Relaxed structures from a DFT study of CCHC(C)CO adsorbed on Ru(10-11)

They can include metastable forms and reference structures, such as a clean host or a free molecule. Learned potentials proposed many of the starting structures, and made any amorphous part.

A slab (C5HORu56), relaxed in rev-vdW-DF2 with the first 28 atoms held:
63
Lattice="9.7555 0 0 -4.8777 9.4871 0 0 0 22.5" pbc="T T F"
Ru 3.493 0 6
Ru 8.371 1.355 6
Ru 3.493 2.711 6
Ru -1.385 4.066 6
Ru 3.493 5.421 6
Ru -1.385 6.777 6
Ru 3.493 8.132 6
Ru 0.866 0 6.343
Ru 5.743 1.355 6.343
Ru 0.866 2.711 6.343
Ru 5.744 4.066 6.343
Ru 0.866 5.421 6.343
Ru 5.744 6.777 6.343
Ru 0.866 8.132 6.343
Ru 7.241 0 8.058
Ru 2.363 1.355 8.058
Ru 7.241 2.711 8.058
Ru 2.363 4.066 8.058
Ru -2.515 5.421 8.058
Ru 2.363 6.777 8.058
Ru -2.515 8.132 8.058
Ru 4.614 0 8.401
Ru -0.264 1.355 8.401
Ru 4.614 2.711 8.401
Ru -0.264 4.066 8.401
Ru 4.614 5.421 8.401
Ru -0.264 6.777 8.401
Ru 4.614 8.132 8.401
Ru 1.229 0.001 10.141
Ru 6.089 1.361 10.102
Ru 6.096 4.066 10.138
Ru 6.085 6.78 10.131
Ru 1.199 8.14 10.138
Ru 1.228 2.715 10.157
Ru 1.219 5.431 10.15
Ru 8.343 0.003 10.456
Ru 3.454 1.367 10.476
Ru -1.387 2.726 10.477
Ru 3.465 4.079 10.485
Ru -1.408 5.418 10.489
Ru 3.466 6.794 10.502
Ru -1.416 8.127 10.478
Ru 4.98 0 12.128
Ru 5 2.71 12.117
Ru 4.995 5.418 12.136
Ru 0.133 6.8 12.149
Ru 0.144 1.318 12.238
Ru 4.99 8.127 12.182
Ru 0.176 4.09 12.251
Ru 2.365 5.486 12.437
Ru -2.558 6.777 12.411
Ru -2.479 9.439 12.429
Ru 7.191 1.313 12.455
Ru 2.464 2.728 12.489
Ru 7.228 4.131 12.484
Ru 2.361 8.137 12.521
C 8.585 0.011 13.411
C 8.297 2.715 13.368
C 0.789 3.114 14.009
C -0.373 2.2 14.168
C -0.3 0.74 14.313
O 1.921 3.033 14.573
H 0.442 0.273 14.966

A slab (C5HORu56), relaxed in rev-vdW-DF2 with the first 28 atoms held:
63
Lattice="9.7555 0 0 -4.8777 9.4871 0 0 0 22.5" pbc="T T F"
Ru 3.493 0 6
Ru 8.371 1.355 6
Ru 3.493 2.711 6
Ru -1.385 4.066 6
Ru 3.493 5.421 6
Ru -1.385 6.777 6
Ru 3.493 8.132 6
Ru 0.866 0 6.343
Ru 5.743 1.355 6.343
Ru 0.866 2.711 6.343
Ru 5.744 4.066 6.343
Ru 0.866 5.421 6.343
Ru 5.744 6.777 6.343
Ru 0.866 8.132 6.343
Ru 7.241 0 8.058
Ru 2.363 1.355 8.058
Ru 7.241 2.711 8.058
Ru 2.363 4.066 8.058
Ru -2.515 5.421 8.058
Ru 2.363 6.777 8.058
Ru -2.515 8.132 8.058
Ru 4.614 0 8.401
Ru -0.264 1.355 8.401
Ru 4.614 2.711 8.401
Ru -0.264 4.066 8.401
Ru 4.614 5.421 8.401
Ru -0.264 6.777 8.401
Ru 4.614 8.132 8.401
Ru 1.216 0.008 10.145
Ru 6.109 1.354 10.128
Ru 1.2 2.72 10.14
Ru 1.217 5.423 10.125
Ru 6.119 6.793 10.138
Ru 1.201 8.131 10.139
Ru 6.127 4.062 10.171
Ru 3.46 1.368 10.482
Ru 8.349 2.69 10.472
Ru 3.463 4.071 10.455
Ru -1.413 5.428 10.471
Ru 3.465 6.782 10.451
Ru -1.41 8.143 10.486
Ru 3.458 9.479 10.506
Ru 0.132 1.386 12.147
Ru 0.094 4.072 12.139
Ru 0.117 6.76 12.129
Ru 0.12 9.475 12.141
Ru 4.974 2.674 12.172
Ru 5.019 5.487 12.184
Ru 4.986 8.165 12.17
Ru 2.327 0.007 12.422
Ru 7.191 1.339 12.421
Ru -2.478 6.835 12.436
Ru 2.354 2.704 12.505
Ru 2.355 5.396 12.484
Ru 2.352 8.147 12.506
Ru 7.213 4.058 12.563
C 3.806 4.007 13.325
C 3.635 6.773 13.385
C 4.732 4.72 14.192
C 4.579 6.165 14.291
C 6.136 4.153 14.364
H 5.262 6.743 14.922
O 6.756 3.932 15.376

A slab (C5HORu56), relaxed in rev-vdW-DF2 with the first 28 atoms held:
63
Lattice="9.7555 0 0 -4.8777 9.4871 0 0 0 22.5" pbc="T T F"
Ru 3.493 0 6
Ru 8.371 1.355 6
Ru 3.493 2.711 6
Ru -1.385 4.066 6
Ru 3.493 5.421 6
Ru -1.385 6.777 6
Ru 3.493 8.132 6
Ru 0.866 0 6.343
Ru 5.743 1.355 6.343
Ru 0.866 2.711 6.343
Ru 5.744 4.066 6.343
Ru 0.866 5.421 6.343
Ru 5.744 6.777 6.343
Ru 0.866 8.132 6.343
Ru 7.241 0 8.058
Ru 2.363 1.355 8.058
Ru 7.241 2.711 8.058
Ru 2.363 4.066 8.058
Ru -2.515 5.421 8.058
Ru 2.363 6.777 8.058
Ru -2.515 8.132 8.058
Ru 4.614 0 8.401
Ru -0.264 1.355 8.401
Ru 4.614 2.711 8.401
Ru -0.264 4.066 8.401
Ru 4.614 5.421 8.401
Ru -0.264 6.777 8.401
Ru 4.614 8.132 8.401
Ru 1.207 0.015 10.149
Ru 6.131 1.337 10.147
Ru 1.211 2.711 10.124
Ru 1.197 5.412 10.142
Ru 6.109 6.786 10.126
Ru 1.243 8.124 10.11
Ru 6.125 4.096 10.164
Ru 3.452 1.351 10.454
Ru 8.336 2.717 10.498
Ru 3.47 4.072 10.454
Ru -1.421 5.432 10.485
Ru 3.471 6.761 10.495
Ru -1.417 8.148 10.485
Ru 3.484 9.461 10.457
Ru 0.13 1.361 12.136
Ru 4.999 2.716 12.081
Ru 0.138 4.053 12.14
Ru 0.115 6.772 12.135
Ru 5.013 8.17 12.145
Ru 4.987 5.432 12.218
Ru 0.131 9.44 12.166
Ru -2.572 6.787 12.42
Ru 2.32 8.146 12.417
Ru 7.227 1.355 12.535
Ru 7.305 4.093 12.545
Ru 2.339 5.502 12.479
Ru -2.488 9.473 12.524
Ru 2.392 2.732 12.575
C 3.92 1.185 13.355
C 3.717 4.315 13.393
C 6.05 2.384 13.985
C 4.592 2.192 14.152
C 3.613 3.319 14.399
O 6.682 3.421 14.45
H 3.02 3.411 15.314

A slab (C5HORu56), relaxed in rev-vdW-DF2 with the first 28 atoms held:
63
Lattice="9.7555 0 0 -4.8777 9.4871 0 0 0 22.5" pbc="T T F"
Ru 3.493 0 6
Ru 8.371 1.355 6
Ru 3.493 2.711 6
Ru -1.385 4.066 6
Ru 3.493 5.421 6
Ru -1.385 6.777 6
Ru 3.493 8.132 6
Ru 0.866 0 6.343
Ru 5.743 1.355 6.343
Ru 0.866 2.711 6.343
Ru 5.744 4.066 6.343
Ru 0.866 5.421 6.343
Ru 5.744 6.777 6.343
Ru 0.866 8.132 6.343
Ru 7.241 0 8.058
Ru 2.363 1.355 8.058
Ru 7.241 2.711 8.058
Ru 2.363 4.066 8.058
Ru -2.515 5.421 8.058
Ru 2.363 6.777 8.058
Ru -2.515 8.132 8.058
Ru 4.614 0 8.401
Ru -0.264 1.355 8.401
Ru 4.614 2.711 8.401
Ru -0.264 4.066 8.401
Ru 4.614 5.421 8.401
Ru -0.264 6.777 8.401
Ru 4.614 8.132 8.401
Ru 6.081 1.357 10.14
Ru 6.104 4.068 10.123
Ru 1.211 5.433 10.146
Ru 1.222 8.14 10.119
Ru 1.253 0.03 10.153
Ru 1.214 2.708 10.167
Ru 6.122 6.772 10.156
Ru -1.394 5.384 10.437
Ru 3.465 6.773 10.449
Ru 8.362 0.005 10.455
Ru 3.47 1.367 10.493
Ru 8.336 2.701 10.5
Ru 3.457 4.083 10.496
Ru -1.417 8.131 10.481
Ru 4.983 2.723 12.142
Ru 0.144 4.102 12.146
Ru 0.102 6.763 12.131
Ru 5.009 8.167 12.126
Ru 0.113 9.484 12.129
Ru 0.123 1.381 12.179
Ru 4.976 5.419 12.194
Ru 2.334 2.726 12.438
Ru 7.19 4.08 12.411
Ru 2.43 0.049 12.531
Ru 7.203 1.439 12.494
Ru 2.374 5.438 12.532
Ru -2.495 6.733 12.514
Ru 2.345 8.077 12.471
C 3.934 6.803 13.378
C 8.166 0.044 13.5
C -3.48 7.682 14.027
C 4.787 7.717 14.184
C 4.342 9.12 14.324
O -2.754 8.651 14.481
H 0.038 0.311 14.967

A slab (C5HORu56), relaxed in rev-vdW-DF2 with the first 28 atoms held:
63
Lattice="9.7555 0 0 -4.8777 9.4871 0 0 0 22.5" pbc="T T F"
Ru 3.493 0 6
Ru 8.371 1.355 6
Ru 3.493 2.711 6
Ru -1.385 4.066 6
Ru 3.493 5.421 6
Ru -1.385 6.777 6
Ru 3.493 8.132 6
Ru 0.866 0 6.343
Ru 5.743 1.355 6.343
Ru 0.866 2.711 6.343
Ru 5.744 4.066 6.343
Ru 0.866 5.421 6.343
Ru 5.744 6.777 6.343
Ru 0.866 8.132 6.343
Ru 7.241 0 8.058
Ru 2.363 1.355 8.058
Ru 7.241 2.711 8.058
Ru 2.363 4.066 8.058
Ru -2.515 5.421 8.058
Ru 2.363 6.777 8.058
Ru -2.515 8.132 8.058
Ru 4.614 0 8.401
Ru -0.264 1.355 8.401
Ru 4.614 2.711 8.401
Ru -0.264 4.066 8.401
Ru 4.614 5.421 8.401
Ru -0.264 6.777 8.401
Ru 4.614 8.132 8.401
Ru 6.087 1.365 10.132
Ru 1.236 2.7 10.127
Ru 1.233 5.427 10.146
Ru 6.092 6.778 10.111
Ru 1.241 8.139 10.149
Ru -3.671 9.484 10.13
Ru 6.1 4.083 10.175
Ru 8.344 0.021 10.482
Ru 3.474 1.347 10.497
Ru 8.333 2.734 10.497
Ru 3.465 4.061 10.479
Ru -1.42 5.429 10.486
Ru 3.468 6.77 10.476
Ru -1.41 8.14 10.454
Ru 0.131 1.348 12.137
Ru 4.998 2.722 12.139
Ru 4.973 5.432 12.14
Ru 5.017 8.118 12.13
Ru 4.994 0.028 12.168
Ru 0.164 3.991 12.155
Ru 0.137 6.864 12.241
Ru 7.204 1.353 12.418
Ru 2.37 2.654 12.42
Ru 2.427 8.201 12.439
Ru 2.359 0.024 12.516
Ru 7.252 4.048 12.503
Ru 2.383 5.423 12.518
Ru -2.554 6.814 12.532
C -1.17 8.201 13.41
C 0.666 5.254 13.613
C -1.806 5.569 13.978
C -0.38 6.046 14.188
C -0.232 7.518 14.269
O -2.372 4.624 14.603
H 0.541 7.99 14.881
